Relaxed structures from a DFT study of the reaction Zn* + HfCl4(g) → [1 Hf in Zn's place, with 2 Cl adsorbed]* + ZnCl2(g) at a top Zn atom (originally bonded to 3 O) on bare wurtzite ZnO(10-10)

They can include metastable forms and reference structures, such as a clean host or a free molecule. Learned potentials proposed many of the starting structures, and made any amorphous part.

A slab (Cl2HfO64Zn63), relaxed in r2SCAN+rVV10 with the first 64 atoms held:
130
Lattice="12.232 0 0 -5.4269 10.9622 0 0 0 30" pbc="T T F"
O 2.527 0.332 6
O 8.643 0.332 6
O 4.228 3.072 6
O 10.344 3.072 6
O -0.187 5.813 6
O 5.929 5.813 6
O 1.514 8.554 6
O 7.63 8.554 6
Zn 0.992 1.289 6.344
Zn 7.108 1.289 6.344
Zn 2.693 4.03 6.344
Zn 8.809 4.03 6.344
Zn -1.722 6.77 6.344
Zn 4.394 6.77 6.344
Zn -0.02 9.511 6.344
Zn 6.096 9.511 6.344
Zn 3.892 1.382 6.815
Zn 10.008 1.382 6.815
Zn -0.522 4.123 6.815
Zn 5.593 4.123 6.815
Zn 1.179 6.863 6.815
Zn 7.295 6.863 6.815
Zn -3.236 9.604 6.815
Zn 2.88 9.604 6.815
O 5.562 0.35 6.964
O 11.678 0.35 6.964
O 1.147 3.091 6.964
O 7.263 3.091 6.964
O 2.848 5.832 6.964
O 8.964 5.832 6.964
O -1.566 8.572 6.964
O 4.55 8.572 6.964
O 3.349 1.715 8.765
O 9.465 1.715 8.765
O -1.066 4.455 8.765
O 5.05 4.455 8.765
O 0.635 7.196 8.765
O 6.751 7.196 8.765
O -3.779 9.936 8.765
O 2.336 9.936 8.765
Zn 6.102 0.01 8.878
Zn 12.218 0.01 8.878
Zn 1.687 2.75 8.878
Zn 7.803 2.75 8.878
Zn 3.389 5.491 8.878
Zn 9.505 5.491 8.878
Zn -1.026 8.231 8.878
Zn 5.09 8.231 8.878
Zn 3.021 0.02 9.675
Zn 9.136 0.02 9.675
Zn 4.722 2.76 9.675
Zn 10.838 2.76 9.675
Zn 0.307 5.501 9.675
Zn 6.423 5.501 9.675
Zn 2.008 8.242 9.675
Zn 8.124 8.242 9.675
O 0.285 1.722 9.758
O 6.401 1.722 9.758
O 1.986 4.463 9.758
O 8.102 4.463 9.758
O -2.428 7.203 9.758
O 3.688 7.203 9.758
O -0.727 9.944 9.758
O 5.389 9.944 9.758
O 7.592 8.573 11.537
O 2.506 0.365 11.562
O 8.594 0.358 11.55
Zn 0.836 1.412 11.626
Zn 6.909 1.405 11.644
O 4.224 3.071 11.615
O 10.317 3.092 11.572
Zn 2.543 4.116 11.645
Zn 8.625 4.119 11.639
O -0.203 5.819 11.559
O 5.886 5.811 11.562
Zn 4.208 6.845 11.626
Zn -1.874 6.857 11.611
O 1.482 8.564 11.573
Zn -0.189 9.624 11.639
Zn 5.928 9.607 11.624
Zn 9.974 1.388 12.448
Zn 7.314 6.846 12.403
Zn -3.215 9.589 12.403
Zn 2.857 9.627 12.449
O 11.655 0.364 12.498
Zn 3.89 1.35 12.537
Zn -0.518 4.123 12.461
Zn 5.618 4.134 12.538
O 8.974 5.83 12.503
Zn 1.178 6.855 12.461
O -1.568 8.553 12.503
O 4.52 8.575 12.499
O 5.575 0.335 12.571
O 1.149 3.093 12.573
O 7.276 3.075 12.571
O 2.841 5.819 12.573
O 6.756 7.206 14.257
O -3.785 9.93 14.257
Zn 0.053 0.16 14.365
O 9.49 1.6 14.402
O -1.122 4.561 14.36
Zn 9.408 5.588 14.44
O 0.518 7.202 14.361
Zn 4.982 8.1 14.366
Zn -1.157 8.271 14.441
O 2.452 9.967 14.402
Zn 6.133 0.014 14.522
O 3.334 1.644 14.462
Zn 1.698 2.74 14.527
Zn 7.811 2.718 14.522
O 5.108 4.501 14.462
Zn 3.4 5.481 14.527
Zn 4.868 2.671 15.007
Zn -1.321 2.762 14.966
Zn 0.494 5.386 14.971
Zn 2.042 8.178 14.967
Zn 4.133 10.722 14.979
O -2.787 7.424 15.148
O 5.745 9.72 15.225
O 6.414 1.712 15.324
O 0.225 1.788 15.283
O 2.019 4.44 15.332
O 8.162 4.432 15.257
O 3.6 7.224 15.283
O -0.675 9.902 15.256
Zn 6.579 5.45 15.363
Zn -2.289 10.868 15.363
Hf 7.819 8.434 15.47
Cl 6.713 6.905 17.227
Cl -3.533 10.101 17.227
